Relaxed structures: P-3m1 ZrSe2(0001) on I-42d AgGaS2(110)

7 cells of ZrSe2(0001) on 2 of AgGaS2(110), with [1-100] along [1-11]; the film is strained by −0.1% and −4.2% in the plane and +2.7% along its normal. The learned potential PET-MAD placed the film on the substrate, for up to three pairs of terminations. DFT then relaxed up to 6 Å on each side of the interface, with the rest of the substrate held and the rest of the film rigid, and the same atoms of each slab alone.

The strained slab of P-3m1 ZrSe2(0001) alone (56 Se and 28 Zr atoms), relaxed in r2SCAN+rVV10:
84
Lattice="6.56 0 0 -3.0938 12.75 0 0 0 35.84" pbc="T T F"
Se 3.587 0.432 6.931
Se 0.334 2.254 6.931
Se 3.641 4.074 6.932
Se 0.386 5.896 6.932
Se 3.693 7.717 6.932
Se 0.439 9.538 6.931
Se 3.747 11.36 6.931
Zr 5.755 0.436 8.531
Zr 2.502 2.256 8.535
Zr -0.751 4.077 8.535
Zr 2.556 5.9 8.534
Zr -0.698 7.718 8.535
Zr 2.608 9.544 8.533
Zr -0.646 11.362 8.532
Se 1.359 0.449 10.129
Se 4.668 2.269 10.13
Se 1.413 4.092 10.13
Se 4.72 5.913 10.131
Se 1.466 7.736 10.13
Se -1.788 9.557 10.13
Se 1.52 11.379 10.129
Se 3.512 0.463 13.13
Se 0.259 2.284 13.13
Se 3.565 4.106 13.13
Se 0.312 5.927 13.13
Se 3.618 7.749 13.13
Se 0.365 9.57 13.13
Se 3.671 11.392 13.13
Zr 5.679 0.468 14.737
Zr 2.425 2.29 14.737
Zr -0.828 4.111 14.737
Zr 2.479 5.933 14.737
Zr -0.775 7.754 14.737
Zr 2.532 9.575 14.737
Zr -0.721 11.397 14.737
Se 1.293 0.475 16.345
Se 4.599 2.296 16.345
Se 1.346 4.117 16.345
Se 4.652 5.939 16.345
Se 1.399 7.76 16.345
Se -1.854 9.582 16.345
Se 1.452 11.403 16.345
Se 3.512 0.463 19.487
Se 0.259 2.284 19.487
Se 3.565 4.106 19.487
Se 0.312 5.927 19.487
Se 3.618 7.749 19.487
Se 0.365 9.57 19.487
Se 3.671 11.392 19.487
Zr 5.679 0.468 21.095
Zr 2.425 2.29 21.095
Zr -0.828 4.111 21.095
Zr 2.479 5.933 21.095
Zr -0.775 7.754 21.095
Zr 2.532 9.575 21.095
Zr -0.721 11.397 21.095
Se 1.293 0.475 22.702
Se 4.599 2.296 22.702
Se 1.346 4.117 22.702
Se 4.652 5.939 22.702
Se 1.399 7.76 22.702
Se -1.854 9.582 22.702
Se 1.452 11.403 22.702
Se 3.457 0.485 25.713
Se 0.204 2.306 25.713
Se 3.511 4.128 25.713
Se 0.257 5.949 25.713
Se 3.564 7.771 25.713
Se 0.31 9.592 25.713
Se 3.617 11.413 25.713
Zr 5.624 0.501 27.309
Zr 2.37 2.323 27.309
Zr -0.883 4.144 27.309
Zr 2.423 5.965 27.309
Zr -0.83 7.787 27.309
Zr 2.477 9.608 27.309
Zr -0.777 11.43 27.309
Se 1.23 0.502 28.909
Se 4.536 2.324 28.909
Se 1.283 4.145 28.909
Se 4.59 5.967 28.909
Se 1.336 7.788 28.909
Se -1.917 9.609 28.909
Se 1.389 11.431 28.909
